Relaxed surfaces of CdZnS2 (Pmn21)

Miller indices refer to the conventional cell with roughly a = 4.0 Å, b = 8.0 Å, c = 5.7 Å. A slab's termination, or an adsorbate's site, needn't be the most stable one. Unless it was free, the lattice is the bulk crystal's, which may come from another functional.

A (100) slab (6 Cd, 12 S and 6 Zn atoms), relaxed in r2SCAN:
24
Lattice="5.6234 0 0 0 8.0114 0 0 0 24.2642" pbc="T T F"
S 1.542 6.856 6.913
S 1.278 3.142 7.18
Cd 2.486 1.028 7.551
Zn 2.493 4.97 7.708
Cd 0.063 6.917 8.959
S 4.408 1.09 9.149
Zn 0.043 3.061 9.129
S 4.173 4.887 9.25
S 1.343 3.119 11.13
S 1.572 6.904 11.056
Cd 2.875 1.074 11.2
Zn 2.836 4.946 11.206
Zn 0.024 3.066 13.059
S 4.154 4.892 13.134
Cd 0.064 6.937 13.065
S 4.384 1.107 13.208
S 1.362 3.124 15.014
Zn 2.855 4.951 15.135
S 1.596 6.922 15.115
Cd 2.875 1.095 15.305
Zn 5.304 3.042 16.556
Cd 5.297 6.983 16.713
S 4.09 4.869 17.084
S 4.354 1.156 17.351

A (010) slab (4 Cd, 8 S and 4 Zn atoms), relaxed in r2SCAN:
16
Lattice="3.9537 0 0 0 5.6234 0 0 0 28.6714" pbc="T T F"
S 0 4.073 7.096
Zn 1.977 3.12 7.704
Cd 0 5.534 9.139
S 1.977 1.47 9.266
S 0 4.31 11.405
Cd 1.977 2.738 11.481
Zn 0 5.531 13.383
S 1.977 1.206 13.491
S 0 4.018 15.18
Zn 1.977 2.719 15.289
Cd 0 5.55 17.191
S 1.977 1.498 17.266
S 0 4.282 19.406
Cd 1.977 2.722 19.533
Zn 0 0.309 20.968
S 1.977 1.261 21.575

A (122) slab (12 Cd, 24 S and 12 Zn atoms), relaxed in r2SCAN with the first 16 atoms held:
48
Lattice="9.7031 0 0 -3.2591 9.2295 0 0 0 24.6363" pbc="T T F"
S -0.893 4.852 11.168
Zn -0.017 2.685 11.349
S 2.347 2.781 11.303
Zn 6.446 4.861 11.274
Cd 3.202 7.153 11.26
Cd 3.221 0.397 11.355
S 5.724 7.073 11.369
S 5.742 0.344 11.479
S 5.588 3.715 13.157
Cd -0.02 6.016 13.248
Zn 6.464 1.547 13.338
S 8.828 1.643 13.292
Zn 3.224 3.723 13.263
Cd 6.443 8.489 13.344
S 2.502 5.935 13.358
S -0.739 8.436 13.468
S 5.887 0.19 7.171
S 5.509 7.089 7.176
S 2.606 2.808 7.26
S -0.996 5.11 7.277
Cd 3.52 0.575 7.687
Cd 0.21 3.025 7.747
Zn 3.361 7.383 7.792
Zn 6.526 5.202 7.859
Zn -0.117 6.012 9.226
S 2.263 5.971 9.214
Cd 6.418 8.269 9.205
Cd 6.486 1.439 9.288
Zn 3.173 3.786 9.287
S -0.758 8.249 9.344
S 5.537 3.82 9.377
S 9.004 1.47 9.469
S 2.367 2.566 15.12
S 5.62 0.444 15.248
Zn 0.007 2.593 15.286
S -0.776 4.791 15.328
Zn 3.249 0.403 15.368
Cd 6.399 4.809 15.362
Cd 3.172 7.256 15.484
S 5.706 7.264 15.454
Zn 6.726 1.754 16.76
Zn -2.99 8.811 16.777
Cd 3.37 3.977 16.933
Cd 0.12 6.455 16.952
S 8.937 1.537 17.199
S -0.813 8.702 17.335
S 5.748 3.633 17.503
S 2.46 6.149 17.637
